Relaxed structures: Fm-3m PbS(100) on Cmcm CaSO4(010)

5 cells of PbS(100) on 2 of CaSO4(010), with [031] along [10-1]; the film is strained by +4.9% and +4.5% in the plane and −1.4% along its normal. The learned potential PET-MAD placed the film on the substrate, for up to three pairs of terminations. DFT then relaxed up to 6 Å on each side of the interface, with the rest of the substrate held and the rest of the film rigid, and the same atoms of each slab alone.

The interface (24 Ca, 96 O, 40 Pb and 64 S atoms), relaxed in r2SCAN+rVV10:
224
Lattice="6.9452 6.9712 0 -6.9452 6.9712 0 0 0 56" pbc="T T F"
O -4.704 8.713 7.261
O -2.249 8.717 7.252
O 2.242 8.713 7.261
O 4.696 8.717 7.252
Ca -0.003 1.737 8.139
S -3.473 8.713 8.058
Ca -0.003 8.708 8.139
S 3.472 8.713 8.058
O 0.01 4.022 8.347
O 0 6.422 8.343
O 0.01 10.993 8.347
O 0 13.393 8.343
O -3.467 7.513 8.964
O 3.478 7.513 8.964
O -3.47 9.911 8.967
O 3.475 9.911 8.967
S 0.001 5.223 9.189
S 0.001 12.194 9.189
Ca -3.475 5.225 9.458
Ca 3.47 5.225 9.458
O -1.192 5.22 10.09
O 1.187 5.23 10.099
O -1.192 12.192 10.09
O 1.187 12.201 10.099
O -1.188 1.74 10.336
O 1.19 1.741 10.335
O -1.188 8.712 10.336
O 1.19 8.712 10.335
Ca -3.473 8.712 11.143
Ca 3.472 8.712 11.143
S 0.001 1.741 11.212
S 0.001 8.713 11.212
O -3.472 4.044 11.546
O 3.473 4.044 11.546
O -3.473 6.409 11.543
O 3.473 6.409 11.543
O 0.001 0.558 12.097
O 0.002 2.925 12.096
O 0.001 7.529 12.097
O 0.002 9.896 12.096
S -3.473 5.227 12.436
Ca 0 5.228 12.39
S 3.473 5.227 12.436
Ca 0 12.199 12.39
O -4.661 5.228 13.302
O -2.284 5.228 13.302
O 2.284 5.228 13.302
O 4.661 5.228 13.302
O -4.661 8.714 13.435
O -2.284 8.714 13.435
O 2.284 8.714 13.435
O 4.661 8.714 13.435
Ca 0 1.743 14.292
S -3.473 8.714 14.309
Ca 0 8.714 14.292
S 3.473 8.714 14.309
O 0 4.049 14.634
O 0 6.408 14.634
O 0 11.02 14.634
O 0 13.379 14.634
O -3.473 7.534 15.192
O 3.473 7.535 15.192
O -3.473 9.894 15.192
O 3.473 9.894 15.192
Ca -3.473 5.228 15.535
S 0 5.228 15.518
Ca 3.473 5.228 15.535
S 0 12.2 15.518
O -1.188 5.228 16.392
O 1.188 5.228 16.392
O -1.188 12.2 16.392
O 1.188 12.2 16.392
O -1.188 1.743 16.525
O 1.188 1.743 16.525
O -1.188 8.714 16.525
O 1.188 8.714 16.525
S 0 1.743 17.399
Ca -3.473 8.714 17.382
S 0 8.714 17.399
Ca 3.473 8.714 17.382
O -3.473 4.049 17.724
O 3.473 4.049 17.724
O -3.473 6.408 17.724
O 3.473 6.408 17.724
O 0 0.563 18.283
O 0 2.922 18.283
O 0 7.535 18.283
O 0 9.894 18.283
S -3.473 5.228 18.608
Ca 0 5.228 18.625
S 3.473 5.228 18.608
Ca 0 12.2 18.625
O -4.661 5.228 19.482
O -2.284 5.228 19.482
O 2.284 5.228 19.482
O 4.661 5.228 19.482
O -4.661 8.714 19.615
O -2.284 8.714 19.615
O 2.284 8.714 19.615
O 4.661 8.714 19.615
Ca 0.001 1.757 20.532
S -3.473 8.714 20.483
Ca -0.002 8.699 20.529
S 3.473 8.714 20.481
O -0.019 4.047 20.842
O 0.015 6.408 20.837
O -0.012 11.013 20.786
O 0.006 13.385 20.792
O -3.478 7.534 21.377
O 3.474 7.533 21.373
O -3.47 9.896 21.376
O 3.472 9.894 21.373
Ca -3.454 5.23 21.727
S -0.002 5.229 21.737
Ca 3.448 5.227 21.739
S -0.003 12.197 21.67
O -1.194 12.205 22.546
O 1.189 12.184 22.544
O -1.194 5.247 22.607
O 1.188 5.214 22.609
O 1.194 1.798 22.817
O -1.2 8.646 22.8
O -1.181 1.75 22.872
O 1.177 8.711 22.854
Ca -3.475 8.718 23.457
Ca 3.47 8.711 23.45
S -0.031 8.693 23.734
S 0.027 1.757 23.752
O -3.442 4.028 23.847
O 3.504 4.036 23.938
O -3.554 6.421 23.926
O 3.462 6.431 23.868
O 0.081 0.541 24.57
O 0.028 2.94 24.627
O -0.023 7.507 24.602
O -0.095 9.908 24.552
Ca 0.005 12.191 24.69
S -3.523 5.195 24.778
S 3.509 5.26 24.798
Ca -0.02 5.229 24.954
O -4.757 5.084 25.564
O -2.326 5.218 25.631
O 2.303 5.27 25.639
O 4.754 5.323 25.569
S -0.088 5.203 28.047
Pb 0.884 2.432 28.118
Pb -3.337 4.06 28.147
S -4.296 6.733 28.244
Pb 2.324 6.723 28.161
S 5.388 7.979 28.163
Pb -1.818 8.12 28.18
S 1.237 9.401 28.157
Pb -0.607 12.255 28.223
S -2.927 10.721 28.266
S 1.103 2.454 30.887
S -3.003 3.891 30.932
Pb -0.401 5.297 30.92
S 2.523 6.621 30.945
S -1.574 8.002 30.921
Pb 5.122 8.142 30.926
Pb 0.991 9.473 30.915
S -0.258 12.215 30.908
Pb 3.698 3.904 30.976
Pb -4.6 6.712 30.958
Pb 1.072 2.488 33.997
Pb -3.095 3.882 33.997
S 3.85 3.882 33.997
S -0.317 5.276 33.997
S -4.484 6.67 33.997
Pb 2.461 6.67 33.997
Pb -1.706 8.065 33.997
S 5.24 8.065 33.997
S 1.072 9.459 33.997
Pb -0.317 12.247 33.997
S 1.072 2.488 36.927
S -3.095 3.882 36.927
Pb 3.85 3.882 36.927
Pb -0.317 5.276 36.927
Pb -4.484 6.67 36.927
S 2.461 6.67 36.927
S -1.706 8.065 36.927
Pb 5.24 8.065 36.927
Pb 1.072 9.459 36.927
S -0.317 12.247 36.927
Pb 1.072 2.488 39.858
Pb -3.095 3.882 39.858
S 3.85 3.882 39.858
S -0.317 5.276 39.858
S -4.484 6.67 39.858
Pb 2.461 6.67 39.858
Pb -1.706 8.065 39.858
S 5.24 8.065 39.858
S 1.072 9.459 39.858
Pb -0.317 12.247 39.858
S 1.072 2.488 42.789
S -3.095 3.882 42.789
Pb 3.85 3.882 42.789
Pb -0.317 5.276 42.789
Pb -4.484 6.67 42.789
S 2.461 6.67 42.789
S -1.706 8.065 42.789
Pb 5.24 8.065 42.789
Pb 1.072 9.459 42.789
S -0.317 12.247 42.789
Pb 1.072 2.501 45.911
Pb -3.095 3.895 45.911
S -0.284 5.156 45.949
S -4.451 6.551 45.949
Pb 2.461 6.683 45.911
S 5.272 7.945 45.949
Pb -1.706 8.078 45.911
S 1.105 9.339 45.949
S -3.062 10.733 45.949
Pb -0.317 12.26 45.911
S 1.13 2.273 48.646
S -3.037 3.668 48.646
S 2.519 6.456 48.646
S -1.648 7.85 48.646
S -0.259 12.033 48.646
Pb 3.807 4.002 48.673
Pb -0.36 5.396 48.673
Pb -4.527 6.79 48.673
Pb 5.197 8.185 48.673
Pb 1.03 9.579 48.673

The strained slab of Fm-3m PbS(100) alone (40 Pb and 40 S atoms), relaxed in r2SCAN+rVV10:
80
Lattice="6.9452 6.9712 0 -6.9452 6.9712 0 0 0 33.6" pbc="T T F"
Pb 1.044 2.618 6.562
Pb -3.121 4.01 6.563
S -0.442 5.029 6.577
S -4.609 6.421 6.579
Pb 2.434 6.798 6.56
S 5.113 7.816 6.575
Pb -1.732 8.194 6.563
S 0.948 9.211 6.576
S -3.221 10.605 6.574
Pb -0.344 12.376 6.565
S 0.977 2.326 9.297
S -3.192 3.72 9.297
Pb 3.796 3.924 9.323
Pb -0.373 5.318 9.325
S 2.365 6.509 9.295
Pb -4.538 6.713 9.327
S -1.8 7.904 9.297
Pb 5.185 8.109 9.323
Pb 1.017 9.502 9.324
S -0.413 12.087 9.298
Pb 1.005 2.488 12.41
Pb -3.162 3.882 12.41
S 3.783 3.882 12.41
S -0.384 5.276 12.41
S -4.551 6.67 12.41
Pb 2.394 6.67 12.41
Pb -1.773 8.065 12.41
S 5.172 8.065 12.41
S 1.005 9.459 12.41
Pb -0.384 12.247 12.41
S 1.005 2.488 15.341
S -3.162 3.882 15.341
Pb 3.783 3.882 15.341
Pb -0.384 5.276 15.341
Pb -4.551 6.67 15.341
S 2.394 6.67 15.341
S -1.773 8.065 15.341
Pb 5.172 8.065 15.341
Pb 1.005 9.459 15.341
S -0.384 12.247 15.341
Pb 1.005 2.488 18.272
Pb -3.162 3.882 18.272
S 3.783 3.882 18.272
S -0.384 5.276 18.272
S -4.551 6.67 18.272
Pb 2.394 6.67 18.272
Pb -1.773 8.065 18.272
S 5.172 8.065 18.272
S 1.005 9.459 18.272
Pb -0.384 12.247 18.272
S 1.005 2.488 21.203
S -3.162 3.882 21.203
Pb 3.783 3.882 21.203
Pb -0.384 5.276 21.203
Pb -4.551 6.67 21.203
S 2.394 6.67 21.203
S -1.773 8.065 21.203
Pb 5.172 8.065 21.203
Pb 1.005 9.459 21.203
S -0.384 12.247 21.203
Pb 1.005 2.501 24.325
Pb -3.162 3.895 24.325
Pb 2.394 6.683 24.325
Pb -1.773 8.077 24.325
Pb -0.384 12.26 24.325
S -0.351 5.156 24.363
S -4.519 6.551 24.363
S 5.205 7.945 24.363
S 1.038 9.339 24.363
S -3.13 10.733 24.363
S 1.063 2.273 27.06
S -3.104 3.668 27.06
Pb 3.74 4.002 27.087
Pb -0.427 5.396 27.087
S 2.452 6.456 27.06
Pb -4.594 6.79 27.087
S -1.716 7.85 27.06
Pb 5.129 8.185 27.087
Pb 0.962 9.579 27.087
S -0.326 12.033 27.06
